Relaxed structures: Sb3AsTe3

One point defect at a time was put into Sb3AsTe3: Sb vacancy (site 1 of 3); Sb vacancy (site 2 of 3); Li interstitial. The perfect cell has 42 atoms. Its lattice was held, and the atoms relaxed.

Sb3AsTe3 (C2/m), relaxed in r2SCAN+D3(BJ):
{"group": "C2/m", "cell": {"a": 7.284, "b": 4.205, "c": 27.942, "beta": 94.99}, "sites": [["As", "4i", 0.1795, 0.5, 0.0367], ["Sb", "4i", 0.0285, 0, 0.0843], ["Sb", "4i", 0.0384, 0.5, 0.6164], ["Sb", "4i", 0.2468, 0.5, 0.2393], ["Te", "4i", 0.1042, 0, 0.3115], ["Te", "4i", 0.1072, 0.5, 0.8231], ["Te", "4i", 0.1845, 0, 0.5544]]}

A neutral Sb vacancy (site 1 of 3) in Sb3AsTe3 (C2/m), 42-atom cell, relaxed in r2SCAN+D3(BJ):
41
Lattice="-6.3081 -3.642 0 6.3081 -3.642 0 2.1027 1.214 27.8358" pbc="T T T"
As -0.071 -2.881 0.766
As 3.777 -2.263 0.766
As -4.041 -2.333 0.881
Sb -2.175 -3.69 2.235
Sb 2.025 -3.681 2.235
Te -0.005 -4.902 4.907
Te -2.064 -1.192 4.893
Te 2.061 -1.195 4.907
Sb -4.216 -2.434 6.634
Sb -0.006 -2.419 6.636
Sb 4.211 -2.437 6.636
Te 0.003 0.002 8.614
Te -2.101 -3.642 8.67
Te 2.103 -3.641 8.67
Sb 0.002 -4.837 10.663
Sb -2.115 -1.221 10.662
Sb 2.12 -1.222 10.663
Te -4.197 -2.423 12.398
Te 0.006 -2.428 12.392
Te 4.209 -2.423 12.392
Te -2.039 -3.608 15.469
Te 2.164 -3.603 15.469
Te 0.05 0.029 15.469
Sb 0.027 -4.817 17.203
Sb -2.042 -1.179 17.209
Sb 2.15 -1.21 17.203
Te 0.06 -2.396 19.2
Te 4.263 -2.392 19.2
Te -4.147 -2.394 19.279
Sb -2.086 -3.611 21.244
Sb 2.138 -3.643 21.244
Sb 0.021 0.012 21.269
Te -2.108 -1.217 23.008
Te 0.114 -4.866 23.051
Te 2.151 -1.11 23.051
Sb -4.303 -2.484 25.389
Sb 4.223 -2.473 25.479
Sb -0.03 -2.39 25.479
As -1.973 -3.742 26.814
As 2.081 -3.48 26.814
As -0.239 -0.138 26.998

A neutral Sb vacancy (site 1 of 3) in Sb3AsTe3 (C2/m), 42-atom cell, relaxed in rVV10:
41
Lattice="-6.4716 -3.7364 0 6.4716 -3.7364 0 2.1572 1.2455 27.983" pbc="T T T"
As -0.004 -2.877 0.871
As -4 -2.309 0.885
As 3.978 -2.301 0.871
Sb -2.16 -3.739 2.342
Sb 2.154 -3.737 2.342
Te -0.002 -5.03 4.945
Te -2.118 -1.223 4.944
Te 2.114 -1.223 4.945
Sb -4.321 -2.495 6.703
Sb -0.002 -2.488 6.699
Sb 4.316 -2.495 6.699
Te -0.001 -0.001 8.724
Te -2.159 -3.737 8.774
Te 2.156 -3.738 8.774
Sb -0.003 -4.967 10.811
Sb -2.171 -1.254 10.81
Sb 2.168 -1.255 10.811
Te -4.314 -2.491 12.571
Te -0.001 -2.494 12.566
Te 4.311 -2.49 12.566
Te -2.147 -3.738 15.42
Te 2.16 -3.727 15.42
Te -0.001 -0.001 15.42
Sb -0.016 -4.969 17.18
Sb 2.161 -1.266 17.18
Sb -2.138 -1.234 17.178
Te 0.004 -2.488 19.222
Te 4.319 -2.489 19.222
Te -4.31 -2.488 19.303
Sb -2.161 -3.73 21.305
Sb 2.16 -3.743 21.305
Sb 0.008 0.004 21.307
Te 0.061 -5.011 23.103
Te -2.211 -1.277 23.101
Te 2.162 -1.178 23.103
Sb -4.314 -2.491 25.633
Sb 0 -2.484 25.575
Sb 4.321 -2.494 25.575
As -1.984 -3.834 27.005
As 2.16 -3.537 27.005
As -0.174 -0.101 27.028

A neutral Sb vacancy (site 2 of 3) in Sb3AsTe3 (C2/m), 42-atom cell, relaxed in r2SCAN+D3(BJ):
41
Lattice="-6.3081 -3.642 0 6.3081 -3.642 0 2.1027 1.214 27.8358" pbc="T T T"
As -4.19 -2.419 0.929
As 0.003 -2.421 0.93
As 4.213 -2.429 0.93
Sb -2.096 -3.639 2.263
Sb 2.108 -3.638 2.263
Sb 0.011 0.006 2.263
Te 0.006 -4.853 4.942
Te -2.095 -1.209 4.939
Te 2.108 -1.21 4.942
Sb -4.2 -2.425 6.693
Sb 0.007 -2.423 6.695
Sb 4.213 -2.425 6.695
Te -2.097 -3.638 8.696
Te 2.109 -3.639 8.696
Te 0.007 0.004 8.692
Sb 0.006 -4.851 10.756
Sb -2.099 -1.212 10.753
Sb 2.11 -1.212 10.756
Te -4.203 -2.427 12.483
Te 0.007 -2.424 12.482
Te 4.213 -2.424 12.482
Te -2.11 -3.646 15.531
Te 2.096 -3.646 15.531
Te -0.009 -0.005 15.536
Sb -0.007 -4.824 17.317
Sb -2.142 -1.237 17.316
Sb 2.127 -1.236 17.317
Te -4.249 -2.453 19.203
Te -0.004 -2.393 19.201
Te 4.233 -2.449 19.201
Sb -2.11 -3.644 21.349
Sb 2.097 -3.647 21.349
Te -0.008 -4.947 22.888
Te -2.032 -1.173 22.885
Te 2.02 -1.175 22.888
Sb -0.006 -2.455 25.272
Sb -4.193 -2.421 25.275
Sb 4.179 -2.42 25.272
As -2.111 -3.647 26.611
As 2.094 -3.646 26.611
As -0.007 -0.004 26.587

A neutral Sb vacancy (site 2 of 3) in Sb3AsTe3 (C2/m), 42-atom cell, relaxed in rVV10:
41
Lattice="-6.4716 -3.7364 0 6.4716 -3.7364 0 2.1572 1.2455 27.983" pbc="T T T"
As -4.279 -2.47 0.975
As 0.019 -2.474 0.978
As 4.339 -2.483 0.978
Sb -2.139 -3.726 2.335
Sb 2.175 -3.726 2.335
Sb 0.021 0.012 2.333
Te 0.017 -4.972 4.985
Te -2.138 -1.234 4.982
Te 2.174 -1.236 4.985
Sb -4.299 -2.482 6.766
Sb 0.017 -2.481 6.771
Sb 4.332 -2.481 6.771
Te -2.144 -3.728 8.79
Te 2.171 -3.729 8.79
Te 0.015 0.009 8.789
Sb 0.012 -4.973 10.924
Sb -2.146 -1.239 10.919
Sb 2.171 -1.24 10.924
Te -4.309 -2.488 12.673
Te 0.011 -2.479 12.673
Te 4.331 -2.487 12.673
Te -2.17 -3.744 15.482
Te 2.144 -3.744 15.482
Te -0.012 -0.007 15.482
Sb -0.016 -4.943 17.302
Sb -2.213 -1.278 17.297
Sb 2.183 -1.279 17.302
Te -4.368 -2.522 19.222
Te -0.013 -2.457 19.224
Te 4.337 -2.519 19.224
Sb -2.179 -3.748 21.386
Sb 2.136 -3.75 21.386
Te -0.024 -5.09 22.949
Te 2.051 -1.212 22.949
Te -2.099 -1.212 22.955
Sb -4.293 -2.479 25.392
Sb -0.014 -2.542 25.39
Sb 4.264 -2.478 25.39
As -0.023 -0.013 26.709
As -2.178 -3.748 26.762
As 2.137 -3.749 26.762

A neutral Li interstitial in Sb3AsTe3 (C2/m), 42-atom cell, relaxed in r2SCAN+D3(BJ):
{"group": "C2/m", "cell": {"a": 7.284, "b": 12.616, "c": 27.942, "beta": 94.99}, "sites": [["As", "4i", 0.1793, 0, 0.0363], ["As", "8j", 0.1793, 0.3334, 0.0363], ["Li", "2c", 0, 0, 0.5], ["Sb", "4i", 0.0283, 0.5, 0.0835], ["Sb", "4i", 0.0407, 0, 0.6224], ["Sb", "4i", 0.2455, 0, 0.2353], ["Sb", "8j", 0.0283, 0.1667, 0.0835], ["Sb", "8j", 0.0403, 0.3333, 0.6208], ["Sb", "8j", 0.2458, 0.3334, 0.2353], ["Te", "4i", 0.1021, 0.5, 0.3087], ["Te", "4i", 0.1085, 0, 0.8266], ["Te", "4i", 0.1835, 0.5, 0.5578], ["Te", "8j", 0.1036, 0.1671, 0.3087], ["Te", "8j", 0.1085, 0.3333, 0.8265], ["Te", "8j", 0.1869, 0.1678, 0.5578]]}

A neutral Li interstitial in Sb3AsTe3 (C2/m), 42-atom cell, relaxed in rVV10:
{"group": "C2/m", "cell": {"a": 7.473, "b": 12.943, "c": 28.094, "beta": 95.09}, "sites": [["As", "4i", 0.1798, 0, 0.0371], ["As", "8j", 0.1798, 0.3334, 0.0371], ["Li", "2c", 0, 0, 0.5], ["Sb", "4i", 0.0288, 0.5, 0.0847], ["Sb", "4i", 0.0396, 0, 0.6197], ["Sb", "4i", 0.2462, 0, 0.2368], ["Sb", "8j", 0.0287, 0.1667, 0.0847], ["Sb", "8j", 0.0389, 0.3333, 0.6173], ["Sb", "8j", 0.2465, 0.3334, 0.2368], ["Te", "4i", 0.1032, 0.5, 0.3112], ["Te", "4i", 0.1076, 0, 0.8252], ["Te", "4i", 0.1806, 0.5, 0.5539], ["Te", "8j", 0.1044, 0.167, 0.3112], ["Te", "8j", 0.1076, 0.3333, 0.8251], ["Te", "8j", 0.1867, 0.1687, 0.5539]]}
